Relaxed surfaces of TiO (P-62m)

Miller indices refer to the conventional cell with roughly a = 5.0 Å, c = 2.9 Å. A slab's termination, or an adsorbate's site, needn't be the most stable one. Unless it was free, the lattice is the bulk crystal's, which may come from another functional.

A (10-11) slab (9 O and 9 Ti atoms), relaxed in RPBE:
18
Lattice="5.0538 0 0 2.5269 5.252 0 0 0 21.4395" pbc="T T F"
O 4.117 3.145 7.448
Ti 5.002 4.754 7.997
O 1.967 1.572 8.267
Ti 5.072 1.711 8.337
Ti 2.511 3.549 8.68
O 4.075 0.22 9.239
O 4.055 4.636 9.792
Ti 2.518 1.188 10.31
O 1.994 3.209 10.72
Ti 5.071 3.209 10.72
Ti 2.518 5.231 11.129
O 4.055 1.783 11.648
O 1.549 0.947 12.201
Ti 2.511 2.87 12.759
Ti 5.072 4.707 13.102
O 7.021 4.846 13.172
Ti 5.002 1.664 13.442
O 4.117 3.274 13.992

A (10-11) slab with H added as an adsorbate (1 H, 9 O and 9 Ti atoms), relaxed in RPBE with the first 10 atoms held:
19
Lattice="5.0538 0 0 2.5269 5.252 0 0 0 21.4395" pbc="T T F"
O 4.117 3.145 6.198
Ti 5.002 4.754 6.747
O 1.967 1.572 7.017
Ti 5.072 1.711 7.087
Ti 2.511 3.549 7.43
O 4.075 0.22 7.989
O 4.055 4.636 8.542
Ti 2.518 1.188 9.06
O 1.994 3.209 9.47
Ti 5.071 3.209 9.47
Ti 2.511 5.219 9.89
O 4.048 1.787 10.398
O 1.552 0.929 10.958
Ti 2.52 2.822 11.517
Ti 5.071 4.692 11.83
O 7.011 4.86 11.904
Ti 5.01 1.646 12.185
O 4.1 3.29 12.716
H 1.478 2.323 13.053

A (10-11) slab with H added as an adsorbate (1 H, 9 O and 9 Ti atoms), relaxed in RPBE with the first 10 atoms held:
19
Lattice="5.0538 0 0 2.5269 5.252 0 0 0 21.4395" pbc="T T F"
O 4.117 3.145 6.198
Ti 5.002 4.754 6.747
O 1.967 1.572 7.017
Ti 5.072 1.711 7.087
Ti 2.511 3.549 7.43
O 4.075 0.22 7.989
O 4.055 4.636 8.542
Ti 2.518 1.188 9.06
O 1.994 3.209 9.47
Ti 5.071 3.209 9.47
Ti 2.518 5.225 9.876
O 4.047 1.787 10.385
O 1.514 0.958 10.946
Ti 2.523 2.823 11.527
Ti 5.091 4.745 11.884
O 7.053 4.805 11.893
Ti 4.933 1.627 12.186
O 4.138 3.332 12.728
H 2.967 1.243 12.809
